Relaxed structures: Pm-3m FeCo(110) on Fm-3m Au(110)

1 cell of FeCo(110) on 1 of Au(110), with [001] along [1-10]; the film is strained by +2.8% and +2.8% in the plane and −3.1% along its normal. The learned potential PET-MAD placed the film on the substrate, for up to three pairs of terminations. DFT then relaxed up to 6 Å on each side of the interface, with the rest of the substrate held and the rest of the film rigid, and the same atoms of each slab alone.

The interface (8 Au, 6 Co and 6 Fe atoms), relaxed in r2SCAN+rVV10:
20
Lattice="2.9074 0 0 0 4.1116 0 0 0 35.84" pbc="T T F"
Au 1.46 2.052 6.996
Au 0.004 4.108 8.254
Au 1.458 2.054 9.838
Au 0.002 0.001 11.252
Au 1.454 2.044 12.715
Au 0 4.085 14.163
Au 1.454 2.015 15.651
Au 0.001 4.066 17.035
Co 0.001 1.987 19.027
Fe 1.455 4.035 19.155
Fe 1.455 1.98 20.99
Co 0.001 4.036 21.047
Co 0.001 1.977 22.981
Fe 1.455 4.033 23
Fe 1.455 1.978 24.945
Co 0.001 4.034 24.945
Co 0.001 1.978 26.883
Fe 1.455 4.034 26.883
Fe 1.455 1.978 28.821
Co 0.001 4.034 28.821

The strained slab of Pm-3m FeCo(110) alone (6 Co and 6 Fe atoms), relaxed in r2SCAN+rVV10:
12
Lattice="2.9074 0 0 0 4.1116 0 0 0 23.04" pbc="T T F"
Fe 1.456 3.593 6.63
Co 0.003 1.536 6.686
Fe 1.456 1.53 8.547
Co 0.003 3.586 8.576
Co 0.003 1.538 10.536
Fe 1.456 3.594 10.534
Fe 1.456 1.534 12.489
Co 0.003 3.59 12.489
Co 0.003 1.534 14.427
Fe 1.456 3.59 14.427
Fe 1.456 1.534 16.365
Co 0.003 3.59 16.365
